Relaxed structures: I-42m Zr3GeO8(001) on I4/mmm Ba2ZrS4(001)

1 cell of Zr3GeO8(001) on 1 of Ba2ZrS4(001), with [100] along [010]; the film is strained by −1.0% and −1.0% in the plane and +0.9% along its normal. The learned potential PET-MAD placed the film on the substrate, for up to three pairs of terminations. DFT then relaxed up to 6 Å on each side of the interface, with the rest of the substrate held and the rest of the film rigid, and the same atoms of each slab alone.

The interface (6 Ba, 4 Ge, 32 O, 12 S and 15 Zr atoms), relaxed in r2SCAN+rVV10:
69
Lattice="4.9585 0 0 0 4.9585 0 0 0 57.6" pbc="T T F"
S 4.952 4.953 7.233
Ba 2.486 2.478 7.668
S 0.006 2.477 9.807
Zr 0.003 4.956 9.771
S 2.48 4.956 9.806
Ba 2.479 2.479 12.043
S 0 0 12.386
S 2.479 2.479 15.109
Ba 0 0 15.452
S 2.479 0 17.688
S 0 2.479 17.688
Zr 2.479 2.479 17.688
Ba 0 0 19.924
S 2.479 2.479 20.267
S 0 0 22.991
Ba 2.479 2.479 23.334
S 0.005 2.474 25.539
S 2.483 4.952 25.539
Zr 0.005 4.953 25.564
Ba 2.497 2.459 27.753
S 4.957 0.001 28.137
O 1.527 1.345 30.105
O 3.613 3.431 30.104
Zr 0.079 4.878 30.906
Ge 2.567 2.391 31.055
O 3.684 1.273 31.866
O 1.444 3.514 31.852
O 1.092 0.92 32.652
O 4.038 3.865 32.653
Zr 0.085 2.392 33.604
Zr 2.564 4.871 33.6
O 1.596 3.363 34.546
O 3.541 1.411 34.55
O 1.144 0.973 35.303
O 3.993 3.8 35.304
Zr 2.569 2.387 36.235
Ge 0.089 4.867 36.236
O 3.975 0.953 37.182
O 1.158 3.818 37.181
O 1.589 1.412 37.911
O 3.543 3.357 37.912
Zr 0.089 2.389 38.872
Zr 2.568 4.868 38.872
O 4.075 0.886 39.833
O 1.062 3.891 39.833
O 1.52 1.318 40.564
O 3.615 3.458 40.564
Ge 2.568 2.387 41.508
Zr 0.089 4.866 41.508
O 3.637 1.338 42.453
O 1.496 3.432 42.454
O 1.063 0.878 43.184
O 4.069 3.891 43.183
Zr 0.089 2.388 44.144
Zr 2.568 4.868 44.144
O 3.541 1.412 45.105
O 1.595 3.365 45.105
O 3.985 3.796 45.849
O 1.154 0.98 45.85
Zr 2.57 2.387 46.791
Ge 0.089 4.866 46.772
O 3.979 0.972 47.692
O 1.161 3.803 47.689
O 1.574 1.392 48.509
O 3.569 3.381 48.509
Zr 0.093 2.387 49.419
Zr 2.572 4.867 49.414
O 3.892 1.065 50.392
O 1.244 3.716 50.391

The strained slab of I-42m Zr3GeO8(001) alone (4 Ge, 32 O and 12 Zr atoms), relaxed in r2SCAN+rVV10:
48
Lattice="4.9585 0 0 0 4.9585 0 0 0 33.6" pbc="T T F"
O 1.34 1.157 6.642
O 3.655 3.467 6.641
Ge 2.499 2.313 7.353
Zr 0.022 4.795 7.581
O 3.553 1.236 8.331
O 1.428 3.371 8.333
O 0.98 0.796 9.275
O 4.03 3.84 9.257
Zr 0.099 2.375 10.17
Zr 2.56 4.869 10.159
O 3.541 1.4 11.101
O 1.6 3.352 11.101
O 1.152 0.97 11.883
O 3.998 3.787 11.88
Zr 2.575 2.378 12.805
Ge 0.095 4.858 12.806
O 3.981 0.944 13.751
O 1.164 3.809 13.751
O 1.596 1.403 14.481
O 3.549 3.348 14.482
Zr 0.096 2.38 15.441
Zr 2.575 4.859 15.442
O 4.081 0.877 16.402
O 1.068 3.882 16.402
O 1.527 1.309 17.133
O 3.622 3.45 17.133
Ge 2.575 2.379 18.078
Zr 0.096 4.857 18.077
O 3.643 1.33 19.023
O 1.502 3.424 19.023
O 1.07 0.869 19.754
O 4.075 3.883 19.753
Zr 0.096 2.38 20.714
Zr 2.575 4.859 20.713
O 3.547 1.403 21.674
O 1.602 3.357 21.674
O 1.16 0.971 22.42
O 3.991 3.787 22.419
Ge 0.096 4.858 23.341
Zr 2.576 2.378 23.361
O 3.986 0.963 24.262
O 1.168 3.795 24.259
O 1.581 1.383 25.079
O 3.575 3.372 25.078
Zr 0.099 2.379 25.989
Zr 2.578 4.858 25.984
O 3.898 1.056 26.962
O 1.251 3.707 26.96

The interface (6 Ba, 4 Ge, 32 O, 12 S and 15 Zr atoms), relaxed in r2SCAN+rVV10:
69
Lattice="4.9585 0 0 0 4.9585 0 0 0 57.6" pbc="T T F"
S 4.952 4.953 7.108
Ba 2.486 2.478 7.542
Zr 0.003 4.956 9.646
S 0.006 2.477 9.682
S 2.48 4.956 9.681
Ba 2.479 2.479 11.917
S 0 0 12.26
S 2.479 2.479 14.984
Ba 0 0 15.327
S 2.479 0 17.563
S 0 2.479 17.563
Zr 2.479 2.479 17.563
Ba 0 0 19.799
S 2.479 2.479 20.142
S 0 0 22.865
Ba 2.479 2.479 23.208
S 4.954 2.474 25.444
S 2.476 4.951 25.422
Zr 4.954 4.951 25.423
Ba 2.458 2.458 27.729
S 0.008 0.005 27.989
O 3.38 1.204 30.126
O 1.49 3.611 30.118
Zr 4.927 4.902 30.689
Zr 2.443 2.417 31.37
O 0.818 1.278 31.929
O 4.066 3.561 31.918
O 3.367 1.167 32.957
O 1.515 3.673 32.952
Zr 4.922 2.418 33.759
Ge 2.442 4.898 33.818
O 1.303 0.957 34.705
O 3.582 3.88 34.703
O 3.934 1.46 35.481
O 0.95 3.377 35.478
Zr 2.44 2.416 36.427
Zr 4.919 4.895 36.427
O 1.467 0.913 37.388
O 3.412 3.918 37.388
O 3.871 1.345 38.119
O 1.008 3.486 38.119
Ge 4.919 2.415 39.063
Zr 2.44 4.894 39.062
O 1.029 1.366 40.008
O 3.846 3.46 40.009
O 3.414 0.905 40.739
O 1.461 3.919 40.738
Zr 2.44 2.416 41.699
Zr 4.919 4.895 41.699
O 0.933 1.439 42.66
O 3.946 3.393 42.66
O 3.487 1.006 43.391
O 1.392 3.825 43.391
Zr 4.919 2.414 44.335
Ge 2.44 4.894 44.335
O 1.367 0.98 45.281
O 3.508 3.845 45.28
O 3.947 1.449 46.038
O 0.931 3.377 46.04
Zr 2.441 2.417 46.985
Zr 4.921 4.896 46.977
O 1.482 0.896 47.886
O 3.404 3.935 47.886
O 3.854 1.347 48.813
O 1.032 3.485 48.813
Zr 2.443 4.894 49.562
Ge 4.922 2.415 49.786
O 1.12 1.262 50.509
O 3.766 3.571 50.507

The strained slab of I-42m Zr3GeO8(001) alone (4 Ge, 32 O and 12 Zr atoms), relaxed in r2SCAN+rVV10:
48
Lattice="4.9585 0 0 0 4.9585 0 0 0 33.6" pbc="T T F"
O 3.58 1.077 6.645
O 1.29 3.745 6.645
Zr 2.434 2.411 7.609
Zr 4.913 4.89 7.607
O 0.951 1.414 8.516
O 3.921 3.404 8.516
O 3.503 0.998 9.339
O 1.37 3.819 9.339
Zr 4.916 2.408 10.237
Ge 2.437 4.887 10.255
O 1.367 0.995 11.176
O 3.506 3.821 11.177
O 3.939 1.431 11.928
O 0.935 3.383 11.927
Zr 2.436 2.406 12.88
Zr 4.916 4.885 12.881
O 1.463 0.904 13.841
O 3.409 3.909 13.841
O 3.867 1.336 14.572
O 1.004 3.476 14.572
Ge 4.915 2.405 15.517
Zr 2.436 4.884 15.516
O 1.026 1.356 16.462
O 3.843 3.45 16.462
O 3.41 0.895 17.193
O 1.457 3.909 17.192
Zr 2.436 2.406 18.153
Zr 4.915 4.886 18.152
O 0.93 1.429 19.113
O 3.942 3.383 19.113
O 3.483 0.997 19.845
O 1.388 3.815 19.844
Zr 4.916 2.405 20.788
Ge 2.436 4.884 20.789
O 1.363 0.971 21.735
O 3.505 3.835 21.734
O 3.943 1.439 22.492
O 0.928 3.367 22.494
Zr 2.438 2.407 23.439
Zr 4.918 4.886 23.431
O 1.479 0.886 24.34
O 3.4 3.925 24.34
O 3.851 1.337 25.267
O 1.028 3.475 25.266
Zr 2.439 4.884 26.015
Ge 4.919 2.406 26.24
O 1.117 1.252 26.963
O 3.763 3.561 26.961
